Relaxed structures from a DFT study of these cases:
- an inhibitor layer of butanethiol (bound by BuSH → C4H9S* + H*, opening a bond of the surface) on amorphous Si3N4 with 4.3 F and 4.3 NH per nm²
- a full inhibitor layer of butanethiol (bound by BuSH → C4H9S* + H*, opening a bond of the surface) on amorphous Si3N4 with 4.3 F and 4.3 NH per nm²

They can include metastable forms and reference structures, such as a clean host or a free molecule. Learned potentials proposed many of the starting structures, and made any amorphous part.

A slab (C4F5H28N41SSi31), relaxed in r2SCAN+rVV10 with the first 39 atoms held:
110
Lattice="10.7284 0 0 0.5929 10.8538 0 0 0 30" pbc="T T F"
H 2.188 4.547 6
H 5.754 2.33 6.18
H 10.494 4.261 6.169
H 3.997 7.335 6.398
H 6.981 8.052 6.417
H 3.483 2.948 6.589
H 6.258 10.457 6.727
H 5.228 4.859 6.786
Si 1.007 4.577 6.898
H 1.956 8.568 7.009
H 10.335 1.802 7.178
N 3.734 6.919 7.282
Si 5.192 1.868 7.478
N 3.711 2.662 7.536
N 8.811 6.255 7.483
H 2.967 10.382 7.474
N 5.474 0.144 7.553
H 8.732 0.884 7.606
H 11.187 8.916 7.608
N 0.959 6.191 7.706
Si 7.428 7.49 7.714
N 8.138 0.096 7.828
Si 4.791 5.75 7.882
Si 2.231 7.385 7.867
N 10.335 8.554 8.019
N 1.193 3.546 8.275
Si 10.277 6.88 8.401
N 3.258 10.443 8.433
Si 10.619 2.415 8.501
N 6.178 6.616 8.522
Si 6.697 0.455 8.707
N 6.376 2.136 8.839
Si 2.889 3.427 8.774
Si 9.291 9.658 8.783
Si 8.696 4.95 8.914
N 7.897 8.588 8.904
N 9.094 3.269 8.985
N 3.942 4.813 9.137
N 2.371 7.853 9.543
Si 2.241 0.79 9.621
N 0.52 1.132 9.565
Si 3.469 9.257 9.637
Si 7.531 3.032 9.786
N 9.797 5.944 9.788
N 7.254 4.731 9.862
N 3.072 2.25 10.013
N 4.958 8.627 10.05
Si 6.624 8.906 10.034
Si 6.417 6.188 10.208
N 7.047 10.534 10.343
N 9.598 10.555 10.328
Si 3.944 5.059 10.836
N 3.353 10.54 10.821
Si 10.5 0.255 10.908
Si 1.948 7.058 11.099
N 7.052 7.565 11.054
N 8.097 2.55 11.336
N 2.327 5.337 11.296
N 5.016 6.262 11.255
Si 10.032 5.75 11.456
Si 8.34 10.399 11.514
N 4.654 3.735 11.608
Si 4.655 7.908 11.648
N 0.905 9.664 11.628
Si 3.647 2.41 11.653
N 11.085 7.06 11.709
N 10.59 4.152 11.866
H 7.369 2.582 12.041
Si 9.569 2.792 12.226
N 2.986 7.975 12.16
N 10.528 1.354 12.279
N 8.898 8.895 12.348
Si 4.214 10.601 12.316
N 4.547 1.158 12.386
Si 1.498 4.265 12.395
Si 10.563 8.555 12.402
H 5.132 3.986 12.463
N 8.719 6.038 12.529
Si 7.899 7.518 12.497
N 2.219 2.699 12.616
N 5.21 9.221 12.646
N 7.273 0.384 12.942
Si 2.029 9.298 12.894
Si 1.27 1.378 13.248
H 8.656 5.438 13.341
N 2.819 10.758 13.373
Si 5.868 1.189 13.476
H 5.426 9.086 13.628
H 7.848 0.096 13.729
F 6.207 2.755 13.653
F 9.023 3.055 13.707
F 1.499 4.964 13.831
F 7.017 7.531 13.828
N 0.747 8.717 13.879
H 4.154 4.085 14.647
H 0.834 7.981 14.566
F 0.813 1.783 14.711
H 3.604 2.001 14.953
H 5.227 5.375 15.187
S 5.394 0.415 15.374
C 4.533 4.605 15.531
C 3.971 1.499 15.849
H 3.677 5.103 15.992
H 6.128 3.25 16.076
H 3.19 0.809 16.164
C 5.208 3.651 16.511
C 4.309 2.497 16.947
H 3.355 2.898 17.309
H 5.511 4.209 17.401
H 4.764 1.962 17.786
